Relaxed surfaces of KTe10Sc21Zr4As20 (C2/m)

Miller indices refer to the conventional cell with roughly a = 6.8 Å, b = 19.6 Å, c = 21.5 Å, beta = 90.0°. A slab's termination, or an adsorbate's site, needn't be the most stable one. Unless it was free, the lattice is the bulk crystal's, which may come from another functional.

A (001) slab (40 As, 2 K, 42 Sc, 20 Te and 8 Zr atoms), relaxed in r2SCAN:
112
Lattice="10.3486 0 0 -4.4376 12.8062 0 0 0 37.0947" pbc="T T F"
K 10.339 0.02 8.038
Te 8.074 0.439 10.487
Te 1.508 1.752 10.489
Te 5.164 2.99 10.485
Te -1.484 4.284 10.463
Te 2.232 5.556 10.479
Te 5.9 6.834 10.47
Te -0.727 8.121 10.469
Te 2.945 9.388 10.476
Te -3.691 10.648 10.477
Te -0.002 11.957 10.482
Sc 9.598 2.162 12.241
Sc 6.682 4.711 12.243
Sc -0.026 5.973 12.241
Sc -2.952 8.523 12.247
Zr 5.891 0.87 12.288
Zr 2.959 3.447 12.285
Zr 3.72 7.264 12.26
Zr 0.718 9.803 12.263
Sc 4.446 11.108 12.25
Sc -2.245 12.375 12.251
As 10.342 0.01 13.837
As 3.683 1.29 13.845
As 7.385 2.566 13.843
As 0.738 3.85 13.843
As 4.439 5.135 13.847
As 1.479 7.689 13.839
As 5.175 8.971 13.84
As -1.485 10.249 13.841
As 2.209 11.531 13.836
As -2.216 6.405 13.853
Sc 8.137 0.437 15.418
Sc 1.458 1.713 15.422
Sc 5.177 2.993 15.435
Sc -1.484 4.282 15.421
Sc 2.213 5.554 15.431
Sc 5.926 6.845 15.424
Sc -0.752 8.113 15.421
Sc 2.957 9.394 15.426
Sc -3.704 10.688 15.416
Sc -0.008 11.95 15.43
As 5.909 0.858 16.979
As 9.604 2.142 16.983
As 2.954 3.42 16.979
As 6.648 4.703 16.979
As -0.001 5.984 16.979
As 3.694 7.263 16.978
As -2.96 8.55 16.982
As 0.737 9.824 16.978
As 4.427 11.106 16.978
As -2.222 12.388 16.978
Sc 10.345 0.006 18.546
Sc 3.695 1.288 18.547
Sc 7.387 2.568 18.548
Sc 0.737 3.849 18.547
Sc 4.43 5.129 18.548
Sc -2.22 6.412 18.549
Sc 1.477 7.692 18.548
Sc 5.169 8.971 18.547
Sc -1.482 10.253 18.548
Sc 2.211 11.532 18.546
As 8.125 0.433 20.115
As 1.476 1.715 20.115
As 5.171 2.997 20.116
As -1.479 4.275 20.112
As 2.215 5.56 20.116
As 5.909 6.836 20.117
As -0.74 8.118 20.117
As 2.95 9.4 20.117
As 6.647 10.674 20.113
As -0.007 11.961 20.117
Sc 5.911 0.864 21.664
Sc -0.74 2.135 21.674
Sc 2.948 3.425 21.659
Sc 6.666 4.705 21.673
Sc -0.012 5.98 21.677
Sc 3.695 7.274 21.665
Sc -2.958 8.536 21.679
Sc 0.73 9.83 21.669
Sc 4.439 11.111 21.674
Sc -2.239 12.379 21.671
As 10.341 0.013 23.241
As 3.686 1.282 23.247
As 4.441 5.127 23.25
As 7.386 2.568 23.252
As 0.74 3.851 23.251
As -2.217 6.408 23.258
As 1.478 7.693 23.259
As 5.172 8.975 23.254
As -1.488 10.253 23.254
As 2.208 11.535 23.256
Zr 5.166 2.971 24.809
Zr 2.234 5.548 24.807
Sc 5.932 6.849 24.843
Sc -0.759 8.116 24.845
Zr 2.969 9.421 24.832
Sc 6.639 10.7 24.848
Zr -0.033 11.96 24.834
Sc 8.15 0.445 24.853
Sc 1.443 1.706 24.852
Sc -1.473 4.256 24.854
Te 5.893 0.862 26.616
Te -0.74 2.134 26.632
Te 2.961 3.428 26.609
Te 6.616 4.665 26.605
Te 0.051 5.979 26.607
Te 3.689 7.267 26.612
Te -2.971 8.576 26.618
Te 0.742 9.836 26.619
Te 4.414 11.103 26.626
Te -2.213 12.39 26.624
K -2.214 6.397 29.057

A (001) slab (20 As, 1 K, 21 Sc, 10 Te and 4 Zr atoms), relaxed in r2SCAN with the first 35 atoms held:
56
Lattice="6.7767 0 0 3.3883 9.7781 0 0 0 34.4014" pbc="T T F"
Sc 4.513 0 12.246
Sc 1.127 1.934 12.247
Sc 4.515 7.844 12.247
Zr 4.505 3.91 12.269
Zr 7.893 5.868 12.269
As 6.771 0 13.845
As 3.383 1.956 13.842
As 6.766 3.909 13.841
As 3.378 5.869 13.841
As 6.771 7.822 13.842
Sc 2.244 0 15.417
Sc 5.639 1.943 15.42
Sc 2.256 3.907 15.429
Sc 5.644 5.871 15.429
Sc 9.027 7.835 15.42
As 4.508 0 16.983
As 1.121 1.958 16.979
As 4.512 3.912 16.978
As 7.9 5.866 16.978
As 4.51 7.821 16.979
Sc 6.769 0 18.547
Sc 3.381 1.957 18.547
Sc 6.769 3.913 18.547
Sc 3.381 5.865 18.547
Sc 6.769 7.822 18.547
As 2.254 0 20.112
As 5.64 1.958 20.116
As 2.249 3.912 20.117
As 5.638 5.866 20.117
As 9.028 7.821 20.116
Sc 4.517 0 21.677
Sc 1.122 1.943 21.675
Sc 4.505 3.907 21.665
Sc 7.894 5.871 21.665
Sc 4.511 7.835 21.675
K 6.758 0 8.115
Te 2.294 0 10.458
Te 5.627 2.003 10.473
Te 2.254 3.917 10.469
Te 5.642 5.861 10.469
Te 9.015 7.775 10.473
As 6.771 0 23.243
As 3.379 1.958 23.249
As 6.767 7.82 23.249
As 6.766 3.914 23.255
As 3.378 5.864 23.255
Zr 2.239 3.894 24.844
Zr 5.628 5.885 24.844
Sc 2.266 0 24.864
Sc 5.64 1.927 24.854
Sc 9.028 7.851 24.854
Te 4.526 0 26.63
Te 1.128 1.967 26.628
Te 4.5 3.916 26.621
Te 7.888 5.862 26.621
Te 4.517 7.811 26.628

A (203) slab (80 As, 4 K, 84 Sc, 40 Te and 16 Zr atoms), relaxed in r2SCAN with the first 81 atoms held:
224
Lattice="19.5562 0 0 -9.7781 23.8198 0 0 0 27.4775" pbc="T T F"
Te -7.791 23.784 11.441
Te 7.791 23.784 11.441
Te -3.921 23.794 11.454
Te 0 23.802 11.463
Te 3.921 23.794 11.454
As -1.956 9.827 11.803
As 1.956 9.827 11.803
As 5.869 9.829 11.807
As 9.778 9.83 11.801
As 13.687 9.829 11.807
Sc -3.907 11.744 12.143
Sc 3.907 11.744 12.143
Sc 0 11.738 12.159
Sc 7.835 11.738 12.152
Sc 11.721 11.738 12.152
As -1.958 13.63 12.507
As 1.958 13.63 12.507
As 5.866 13.628 12.505
As 9.778 13.634 12.507
As 13.69 13.628 12.505
Sc -3.913 15.53 12.857
Sc 0 15.53 12.857
Sc 3.913 15.53 12.857
Sc 7.822 15.53 12.857
Sc 11.735 15.53 12.857
As -5.866 17.432 13.209
As -1.958 17.431 13.207
As 1.958 17.431 13.207
As 5.866 17.432 13.209
As 9.778 17.426 13.207
Sc -7.835 19.323 13.562
Sc -3.907 19.316 13.571
Sc 0 19.322 13.555
Sc 3.907 19.316 13.571
Sc 7.835 19.323 13.562
As -5.869 21.232 13.907
As -1.956 21.233 13.911
As 1.956 21.233 13.911
As 5.869 21.232 13.907
As 9.778 21.23 13.913
Te 0 7.258 14.251
Te 3.921 7.267 14.26
Te 7.791 7.277 14.273
Te 11.766 7.277 14.273
Te 15.636 7.267 14.26
Zr -3.91 23.135 14.253
Zr 3.91 23.135 14.253
Sc -7.844 23.159 14.253
Sc 0 23.16 14.251
Sc 7.844 23.159 14.253
K 9.778 4.344 14.389
Te 0 1.43 14.527
Te 3.921 1.422 14.517
Te 7.791 1.412 14.505
Te 11.766 1.412 14.505
Te 15.636 1.422 14.517
Sc -1.934 9.35 14.524
Sc 1.934 9.35 14.524
Sc 9.778 9.349 14.526
Zr 5.868 9.374 14.524
Zr 13.688 9.374 14.524
As -3.909 11.277 14.871
As 0 11.278 14.864
As 3.909 11.277 14.871
As 7.822 11.276 14.866
As 11.734 11.276 14.866
Sc -1.943 13.186 15.215
Sc 1.943 13.186 15.215
Sc 5.871 13.192 15.206
Sc 9.778 13.186 15.222
Sc 13.685 13.192 15.206
As -3.912 15.076 15.568
As 0 15.082 15.57
As 3.912 15.076 15.568
As 7.821 15.078 15.57
As 11.736 15.078 15.57
Sc -5.865 16.978 15.92
Sc -1.957 16.978 15.92
Sc 1.957 16.978 15.92
Sc 5.865 16.978 15.92
Sc 9.778 16.978 15.92
Te 3.949 6.996 6.487
Te 15.607 6.996 6.487
Te 7.747 4.963 7.193
Te 11.809 4.963 7.193
Te 0 4.919 7.3
As 9.778 18.929 7.732
As -5.406 18.285 7.762
As 5.406 18.285 7.762
As -1.326 18.402 7.81
As 1.326 18.402 7.81
Te 9.778 21.579 8.065
Sc -7.353 19.92 8.215
Sc 7.353 19.92 8.215
Sc 9.778 6.644 8.314
Zr -3.627 20.044 8.296
Zr 3.627 20.044 8.296
Te -5.666 22.17 8.3
Te 5.666 22.17 8.3
Te -2.048 22.507 8.277
Te 2.048 22.507 8.277
K 9.778 1.955 8.445
Sc -1.784 6.748 8.365
Sc 1.784 6.748 8.365
Zr 6.105 6.81 8.376
Zr 13.451 6.81 8.376
Sc 0 20.631 8.367
As 3.936 8.637 8.677
As 7.885 8.643 8.67
As 11.671 8.643 8.67
As 15.62 8.637 8.677
As 0 8.661 8.675
Sc -1.933 10.459 9.238
Sc 1.933 10.459 9.238
Sc 5.912 10.472 9.241
Sc 9.778 10.489 9.25
Sc 13.644 10.472 9.241
As -3.925 12.273 9.391
As 0 12.286 9.383
As 3.925 12.273 9.391
As 7.826 12.319 9.388
As 11.731 12.319 9.388
Sc -1.958 14.095 9.927
Sc 1.958 14.095 9.927
Sc 5.858 14.134 9.927
Sc 13.698 14.134 9.927
Sc 9.778 14.159 9.934
As -3.858 15.935 10.138
As 3.858 15.935 10.138
As 7.819 16 10.099
As 11.738 16 10.099
As 0 15.908 10.153
K 0 2.859 10.312
Sc -5.771 17.789 10.417
Sc 5.771 17.789 10.417
Sc 9.778 17.868 10.434
Sc -1.855 17.807 10.483
Sc 1.855 17.807 10.483
As -7.772 19.757 10.874
As -3.832 19.767 10.894
As 3.832 19.767 10.894
As 7.772 19.757 10.874
Te -1.979 5.826 11.027
Te 1.979 5.826 11.027
Te 5.866 5.817 10.973
Te 9.778 5.797 11.009
Te 13.69 5.817 10.973
As 0 19.849 10.952
Sc 9.778 21.653 11.124
Zr -5.855 21.667 11.164
Sc -1.935 21.743 11.198
Sc 1.935 21.743 11.198
Zr 5.855 21.667 11.164
Sc 0 7.913 11.438
Zr 3.909 7.92 11.444
Sc 7.863 7.91 11.448
Sc 11.694 7.91 11.448
Zr 15.647 7.92 11.444
As -3.907 18.836 16.255
As 0 18.829 16.254
As 3.907 18.836 16.255
As 7.82 18.829 16.251
As 11.737 18.829 16.251
Sc -5.865 20.662 16.56
Sc -1.949 20.679 16.554
Sc 1.949 20.679 16.554
Sc 5.865 20.662 16.56
Sc 9.778 20.663 16.558
As -7.824 22.509 16.809
As -3.903 22.521 16.836
As 0 22.533 16.827
As 3.903 22.521 16.836
As 7.824 22.509 16.809
Zr 3.901 0.456 17.235
Zr 15.655 0.456 17.235
Sc 0 0.512 17.257
Sc 7.826 0.531 17.302
Sc 11.73 0.531 17.302
K 0 6.039 17.387
Zr -3.929 11.027 17.445
Zr 3.929 11.027 17.445
Te -1.988 8.906 17.54
Te 1.988 8.906 17.54
Te 5.85 8.893 17.452
Te 9.778 8.894 17.474
Te 13.706 8.893 17.452
Sc 0 10.981 17.494
Sc 7.848 10.969 17.494
Sc 11.708 10.969 17.494
As -1.962 12.78 18.037
As 1.962 12.78 18.037
As 5.863 12.78 18.039
As 9.778 12.797 18.027
As 13.693 12.78 18.039
Sc -3.914 14.69 18.156
Sc 0 14.688 18.162
Sc 3.914 14.69 18.156
Sc 7.837 14.678 18.161
Sc 11.72 14.678 18.161
As -5.868 16.515 18.73
As -1.954 16.516 18.733
As 1.954 16.516 18.733
As 5.868 16.515 18.73
As 9.778 16.523 18.732
Sc -3.913 18.371 18.844
Sc 0 18.382 18.841
Sc 3.913 18.371 18.844
Sc 7.825 18.373 18.843
Sc 11.731 18.373 18.843
Te 1.97 1.161 19.336
Te 17.587 1.161 19.336
Te 5.826 1.135 19.353
Te 9.778 1.121 19.408
Te 13.73 1.135 19.353
As -5.871 20.27 19.441
As -1.963 20.3 19.429
As 1.963 20.3 19.429
As 5.871 20.27 19.441
As 9.778 20.313 19.423
Sc -3.939 22.044 19.375
Sc 3.939 22.044 19.375
Sc -7.801 22.053 19.356
Sc 0 22.051 19.363
Sc 7.801 22.053 19.356

A (010) slab (80 As, 4 K, 84 Sc, 40 Te and 16 Zr atoms), relaxed in r2SCAN with the first 90 atoms held:
224
Lattice="13.5533 0 0 0.0153 21.5347 0 0 0 33.1965" pbc="T T F"
K 3.388 0 13.651
K 10.165 0 13.651
Te 1.121 2.693 13.651
Te 7.897 2.693 13.651
Sc 5.652 4.466 13.651
Sc 12.429 4.466 13.651
As 3.394 6.065 13.651
As 10.17 6.065 13.651
Sc 1.144 7.637 13.651
Sc 7.921 7.637 13.651
As 5.657 9.203 13.651
As 12.434 9.203 13.651
Sc 3.396 10.767 13.651
Sc 10.173 10.767 13.651
As 1.135 12.332 13.651
As 7.911 12.332 13.651
Sc 5.648 13.897 13.651
Sc 12.424 13.897 13.651
As 3.398 15.469 13.651
As 10.175 15.469 13.651
Sc 1.14 17.069 13.651
Sc 7.917 17.069 13.651
Te 5.671 18.841 13.651
Te 12.448 18.841 13.651
Te 4.537 2.701 15.638
Te 11.313 2.701 15.638
Sc 2.262 4.467 15.585
Sc 9.038 4.467 15.585
As 0.006 6.062 15.607
As 6.782 6.062 15.607
Sc 4.526 7.64 15.594
Sc 11.303 7.64 15.594
As 2.267 9.199 15.608
As 9.044 9.199 15.608
Sc 0.008 10.767 15.607
Sc 6.784 10.767 15.607
As 4.525 12.336 15.608
As 11.302 12.336 15.608
Sc 2.266 13.895 15.594
Sc 9.043 13.895 15.594
As 6.786 15.473 15.607
As 13.563 15.473 15.607
Sc 4.53 17.068 15.585
Sc 11.307 17.068 15.585
Te 2.255 18.834 15.638
Te 9.032 18.834 15.638
Te 1.133 2.697 17.571
Te 7.909 2.697 17.571
Zr 5.66 4.489 17.561
Zr 12.437 4.489 17.561
As 3.399 6.061 17.56
As 10.175 6.061 17.56
Sc 1.132 7.649 17.558
Sc 7.909 7.649 17.558
As 5.653 9.198 17.563
As 12.43 9.198 17.563
Sc 3.396 10.767 17.564
Sc 10.173 10.767 17.564
As 1.139 12.337 17.563
As 7.916 12.337 17.563
Sc 5.66 13.885 17.558
Sc 12.436 13.885 17.558
As 3.393 15.473 17.56
As 10.17 15.473 17.56
Zr 1.132 17.046 17.561
Zr 7.909 17.046 17.561
Te 5.659 18.838 17.571
Te 12.436 18.838 17.571
Te 4.521 2.697 19.508
Te 11.298 2.697 19.508
Zr 2.272 4.489 19.519
Zr 9.048 4.489 19.519
As 0.01 6.061 19.52
As 6.787 6.061 19.52
Sc 4.521 7.649 19.522
Sc 11.297 7.649 19.522
As 2.265 9.198 19.517
As 9.041 9.198 19.517
Sc 0.008 10.767 19.516
Sc 6.784 10.767 19.516
As 4.527 12.337 19.517
As 11.304 12.337 19.517
Sc 2.271 13.885 19.522
Sc 9.048 13.885 19.522
As 6.782 15.473 19.52
As 13.558 15.473 19.52
Zr 4.52 17.046 19.519
Zr 11.297 17.046 19.519
Te 2.271 18.838 19.508
Te 9.048 18.838 19.508
Te 3.552 5.638 5.8
Te 10.327 5.639 5.8
Te 3.241 15.894 5.8
Te 10.018 15.895 5.799
As 2.144 9.245 7.746
As 8.921 9.245 7.748
As 4.649 12.288 7.746
As 11.425 12.29 7.747
As 6.556 6.178 7.788
As 13.332 6.178 7.787
Sc 4.23 7.585 7.812
Sc 11.007 7.585 7.813
Sc 2.563 13.948 7.813
Sc 9.338 13.949 7.811
As 0.237 15.356 7.787
As 7.012 15.356 7.787
Zr 1.927 4.909 7.865
Zr 8.704 4.909 7.867
Zr 4.864 16.625 7.866
Zr 11.643 16.625 7.864
Sc 0.008 10.767 8.081
Sc 6.784 10.767 8.08
Te 1.064 2.749 9.412
Te 7.84 2.748 9.412
Te 5.729 18.786 9.411
Te 12.506 18.785 9.41
Sc 3.396 10.767 9.648
Sc 10.173 10.767 9.648
Sc 1.077 7.759 9.737
Sc 7.853 7.759 9.737
As 5.578 9.165 9.745
As 12.354 9.165 9.745
As 1.215 12.369 9.745
As 7.992 12.369 9.744
Sc 5.716 13.775 9.736
Sc 12.493 13.775 9.737
As 3.327 6.067 9.791
As 10.104 6.068 9.792
As 3.466 15.466 9.792
As 10.242 15.468 9.791
Zr 5.699 4.684 9.862
Zr 12.475 4.684 9.862
Zr 1.095 16.85 9.861
Zr 7.87 16.851 9.861
Te 4.541 2.686 11.501
Te 11.318 2.686 11.5
Te 2.251 18.848 11.499
Te 9.028 18.848 11.499
Sc 2.26 4.415 11.713
Sc 9.037 4.416 11.714
As 6.775 6.083 11.724
As 13.552 6.082 11.724
As 2.253 9.211 11.71
As 9.03 9.212 11.711
Sc 0.008 10.767 11.74
Sc 6.784 10.767 11.738
As 4.539 12.323 11.71
As 11.316 12.323 11.711
As 0.017 15.452 11.723
As 6.794 15.452 11.723
Sc 4.531 17.118 11.715
Sc 11.309 17.12 11.714
Sc 4.466 7.683 11.762
Sc 11.244 7.684 11.764
Sc 2.326 13.851 11.764
Sc 9.103 13.851 11.763
Sc 1.132 7.68 21.406
Sc 7.903 7.659 21.376
As 5.661 9.223 21.398
As 12.443 9.252 21.415
Sc 3.393 10.757 21.368
Sc 10.179 10.802 21.399
As 1.107 12.295 21.427
As 7.929 12.323 21.443
Sc 5.681 13.865 21.386
Sc 5.593 4.466 21.516
Sc 12.372 4.467 21.519
As 3.358 6.052 21.526
As 10.144 6.054 21.517
Sc 12.452 13.888 21.468
As 10.184 15.444 21.485
As 3.421 15.46 21.528
Sc 7.952 17.068 21.479
Te 7.918 2.761 21.644
Sc 1.196 17.086 21.593
Te 5.648 18.808 21.574
Te 1.149 2.774 21.667
Te 12.413 18.753 21.657
Sc 11.308 7.787 23.247
K 6.686 0.029 23.329
As 6.725 6.191 23.301
As 13.498 6.199 23.317
Sc 4.518 7.786 23.263
As 9.002 9.216 23.295
As 4.574 12.263 23.256
Sc 2.237 13.722 23.277
As 6.852 15.346 23.298
K 0.175 21.442 23.332
As 2.235 9.258 23.369
Sc 6.792 10.758 23.354
Sc 13.55 10.768 23.411
Sc 4.646 16.943 23.408
Sc 2.17 4.638 23.512
Sc 8.949 4.621 23.476
As 11.353 12.315 23.5
Sc 9.085 13.785 23.488
As 0.118 15.446 23.489
Sc 11.222 16.863 23.462
Te 9.011 18.742 23.792
Te 4.482 2.984 23.994
Te 11.261 2.993 23.98
Te 2.343 18.499 24.02
Sc 10.11 10.671 25.122
Sc 3.434 10.853 25.123
Sc 5.716 13.741 25.138
Sc 1.175 7.65 25.201
Sc 7.924 7.677 25.171
Sc 7.971 16.639 25.276
Sc 5.557 5.14 25.388
Sc 12.252 5.179 25.395
As 7.871 12.151 25.43
Sc 12.527 14.103 25.404
As 10.176 15.364 25.437
As 12.38 9.136 25.536
As 1.157 12.23 25.529
As 5.552 9.092 25.559
Sc 1.884 16.15 25.649
As 3.862 7.17 25.869
As 10.641 7.307 25.909
As 3.037 13.742 25.992
Te 5.211 16.477 26.323
Te 1.3 4.943 26.418
Te 8.187 4.982 26.398
Te 13.456 15.811 27.442

A (111) slab (40 As, 2 K, 42 Sc, 20 Te and 8 Zr atoms), relaxed in r2SCAN with the first 45 atoms held:
112
Lattice="10.3486 0 0 2.2238 22.4706 0 0 0 27.1424" pbc="T T F"
Te 7.387 0.14 11.495
Sc 9.588 1.967 11.575
As 1.478 3.617 11.621
Sc 3.699 5.259 11.674
As 5.913 6.867 11.701
Sc 8.132 8.492 11.74
As 10.352 10.117 11.78
Sc 2.217 11.726 11.807
As 4.438 13.367 11.86
Sc 6.676 15.017 11.906
Te 8.877 16.844 11.986
Te 2.971 22.251 12.715
Zr 2.96 1.623 12.807
As 5.174 3.251 12.853
Sc 7.395 4.885 12.885
As 9.612 6.501 12.929
Sc 1.481 8.126 12.968
As 3.697 9.753 13.005
Sc 5.926 11.366 13.047
As 8.133 12.999 13.081
Sc 10.331 14.655 13.12
Te 2.229 16.47 13.226
Te 6.633 21.897 13.916
Sc 6.652 1.233 14.034
As 8.87 2.885 14.08
Sc 0.734 4.528 14.126
As 2.956 6.135 14.157
Sc 5.174 7.761 14.195
As 7.392 9.382 14.235
Sc 9.598 11.003 14.267
As 1.476 12.636 14.313
Zr 3.696 14.264 14.357
Te 5.881 16.101 14.453
K 8.135 18.813 14.809
Te 10.389 21.525 15.164
Zr 10.349 0.892 15.261
As 2.221 2.52 15.304
Sc 4.448 4.153 15.351
As 6.654 5.774 15.382
Sc 8.872 7.395 15.423
As 11.089 9.021 15.46
Sc 2.963 10.628 15.491
As 5.175 12.271 15.537
Sc 7.394 13.923 15.583
Te 9.637 15.729 15.701
Te 7.943 17.224 7.34
Te 6.787 1.909 7.368
As 0.941 4.724 7.869
As 5.273 7.896 7.956
As 9.629 11.121 8.031
Sc 9.152 3.093 8.07
As 3.663 14.29 8.089
Sc 3.149 6.239 8.208
Sc 7.504 9.419 8.274
Sc 1.496 12.623 8.341
Zr 5.846 15.753 8.383
K 9.746 20.635 8.572
Te 0.179 0.876 8.922
Te 11.705 17.416 9.095
As 4.498 4.322 9.181
As 8.909 7.531 9.225
Zr 2.259 2.857 9.274
Sc 6.628 6.026 9.321
As 2.948 10.768 9.308
Sc 11 9.278 9.408
As 7.33 13.98 9.421
Sc 9.402 15.852 9.434
Sc 5.045 12.465 9.518
Te 3.742 0.572 10.13
Sc 6.029 2.304 10.135
As 8.183 4.01 10.38
Sc 10.381 5.634 10.367
As 2.216 7.27 10.447
Sc 4.455 8.835 10.436
As 6.636 10.484 10.518
Sc 8.864 12.074 10.525
Zr 2.782 15.482 10.511
As 11.01 13.779 10.551
Te 5.138 17.21 10.603
As 5.99 2.124 16.602
Sc 8.12 3.821 16.646
As 10.369 5.405 16.63
Te 3.69 21.17 16.607
Sc 3.842 0.422 16.67
Sc 2.197 7.053 16.73
As 4.435 8.608 16.697
Sc 6.594 10.262 16.796
As 8.815 11.872 16.76
Zr 10.993 13.545 17.049
Te 2.902 15.299 17
As 9.702 1.942 17.698
Sc 1.632 3.446 17.659
Sc 7.565 0.062 17.76
As 3.722 5.133 17.841
Sc 6.009 6.619 17.757
Sc 10.38 9.858 17.845
As 8.104 8.358 17.919
As 2.176 11.522 17.953
Sc 4.406 13.059 17.953
Te 7.563 20.915 17.96
Te 6.504 14.98 18.234
Zr 0.827 0.202 18.835
Sc 5.161 3.261 18.819
Sc 9.501 6.472 18.882
Sc 3.522 9.633 18.953
As 2.994 1.658 19.128
As 7.386 4.777 19.126
Sc 7.806 12.748 19.08
As 1.382 7.982 19.2
As 5.725 11.094 19.273
Te 10.263 13.823 19.758
Te 11.222 21.545 20.057

A (130) slab (60 As, 3 K, 63 Sc, 30 Te and 12 Zr atoms), relaxed in r2SCAN with the first 118 atoms held:
168
Lattice="14.1046 0 0 0.0111 21.5347 0 0 0 34.039" pbc="T T F"
Zr 13.569 4.486 12.15
As 13.565 9.195 12.158
Sc 13.566 13.882 12.153
Te 7.586 2.69 12.478
Sc 7.604 7.634 12.464
As 7.596 12.329 12.473
Sc 7.6 17.066 12.472
As 1.634 6.058 12.781
Sc 1.63 10.764 12.782
As 1.63 15.47 12.79
Sc 9.75 4.464 13.082
As 9.77 9.195 13.097
Sc 9.759 13.891 13.09
Te 9.782 18.831 13.132
Te 3.786 2.697 13.375
Sc 3.81 7.636 13.417
As 3.799 12.332 13.41
Sc 3.819 17.064 13.426
As 11.938 6.058 13.718
Sc 11.939 10.764 13.725
As 11.934 15.47 13.726
Sc 5.968 4.462 14.036
As 5.972 9.199 14.034
Sc 5.965 13.893 14.043
Te 5.982 18.838 14.029
Te 14.098 2.693 14.342
As 14.108 12.333 14.349
Sc 14.107 7.645 14.354
Zr 14.105 17.042 14.357
As 8.139 6.058 14.662
Sc 8.141 10.763 14.664
As 8.142 15.468 14.664
Sc 2.184 4.463 14.992
As 2.172 9.195 14.974
Sc 2.181 13.89 14.987
Te 2.142 18.83 14.965
Te 10.313 2.693 15.295
Sc 10.304 7.645 15.288
As 10.311 12.332 15.289
Zr 10.306 17.041 15.295
As 4.341 6.061 15.602
Sc 4.342 10.763 15.603
As 4.344 15.465 15.603
K 4.348 21.53 15.603
Zr 12.484 4.484 15.91
As 12.478 9.193 15.916
Sc 12.486 13.88 15.917
Te 12.476 18.833 15.91
Te 6.542 2.696 16.24
Sc 6.504 7.635 16.218
As 6.513 12.331 16.231
Sc 6.501 17.063 16.213
As 0.543 6.057 16.541
Sc 0.544 10.762 16.542
As 0.546 15.467 16.543
Zr 8.685 4.484 16.848
As 8.681 9.193 16.856
Sc 8.683 13.88 16.851
Te 8.691 18.832 16.863
Te 2.703 2.688 17.176
Sc 2.72 7.632 17.162
As 2.713 12.327 17.171
Sc 2.717 17.064 17.17
As 10.855 6.056 17.479
Sc 10.85 10.762 17.48
As 10.851 15.468 17.488
Sc 4.866 4.461 17.78
As 4.886 9.193 17.795
Sc 4.875 13.889 17.788
Te 4.898 18.828 17.83
Te 13.007 2.695 18.073
Sc 13.031 7.634 18.115
As 13.02 12.33 18.108
Sc 13.04 17.062 18.124
As 7.054 6.055 18.416
Sc 7.055 10.761 18.423
As 7.05 15.467 18.424
Sc 1.084 4.46 18.734
As 1.088 9.196 18.732
Sc 1.081 13.891 18.741
Te 1.098 18.835 18.727
Te 9.214 2.691 19.04
As 9.225 12.33 19.047
Sc 9.223 7.643 19.052
Zr 9.221 17.039 19.055
As 3.255 6.056 19.36
Sc 3.257 10.761 19.362
As 3.258 15.466 19.362
Sc 11.405 4.46 19.69
As 11.392 9.192 19.672
Sc 11.402 13.888 19.685
Te 11.363 18.828 19.663
Te 5.429 2.69 19.993
Sc 5.42 7.643 19.986
As 5.428 12.33 19.987
Zr 5.422 17.039 19.993
As 13.561 6.058 20.3
Sc 13.563 10.76 20.301
As 13.565 15.462 20.301
K 13.569 21.528 20.301
Zr 7.6 4.482 20.608
As 7.594 9.191 20.614
Sc 7.602 13.878 20.615
Te 7.592 18.83 20.608
Te 1.658 2.693 20.938
Sc 1.62 7.633 20.916
As 1.629 12.329 20.929
Sc 1.617 17.06 20.911
As 9.764 6.055 21.239
Sc 9.765 10.76 21.239
As 9.766 15.465 21.241
Zr 3.801 4.481 21.546
Sc 3.799 13.878 21.549
As 3.797 9.191 21.554
Te 3.808 18.83 21.561
Sc 11.94 7.63 21.86
As 11.933 12.324 21.869
Sc 11.937 17.061 21.868
Te 12.568 4.307 6.978
Te 8.647 3.553 8.094
Sc 0.596 4.92 8.549
As 2.774 6.386 9.039
Te 4.953 3.001 9.32
Sc 10.929 4.666 9.269
Sc 4.82 7.836 9.94
K 8.995 0.722 10.055
As 13.051 6.261 10.083
Sc 7.213 4.443 10.294
As 7.031 9.341 10.282
Te 1.081 2.836 10.366
Sc 1.147 7.658 10.775
As 9.287 6.146 10.941
Zr 3.385 4.498 11.012
Sc 9.128 10.818 11.133
As 3.22 9.374 11.234
Te 11.429 2.758 11.373
As 11.361 12.459 11.452
Sc 11.437 7.56 11.661
As 5.467 6.08 11.825
Sc 5.447 10.731 11.986
Sc 5.916 10.84 22.045
As 5.882 15.483 22.163
As 5.994 5.888 22.295
As 0.06 9.027 22.513
Sc 8.279 7.604 22.589
Sc 14.054 13.82 22.565
Te 14.09 18.838 22.643
As 8.092 12.256 22.791
Sc 8.021 17.061 22.877
Sc 2.137 10.754 22.965
As 2.024 15.401 23.16
Sc 10.141 13.936 23.32
As 10.341 9.077 23.468
Te 10.149 18.824 23.547
As 4.359 12.133 23.691
Sc 12.589 10.609 23.774
Te 5.744 19.007 23.761
As 12.38 15.338 23.993
Sc 6.465 13.889 24.219
Zr 4.074 16.71 24.191
As 0.516 12.096 24.683
Zr 0.264 17.037 24.751
As 8.593 15.353 24.943
Sc 2.706 13.565 25.043
Sc 10.719 16.82 25.366
As 4.75 14.959 25.922
Te 2.494 18.101 26.023
Te 12.8 17.78 26.923
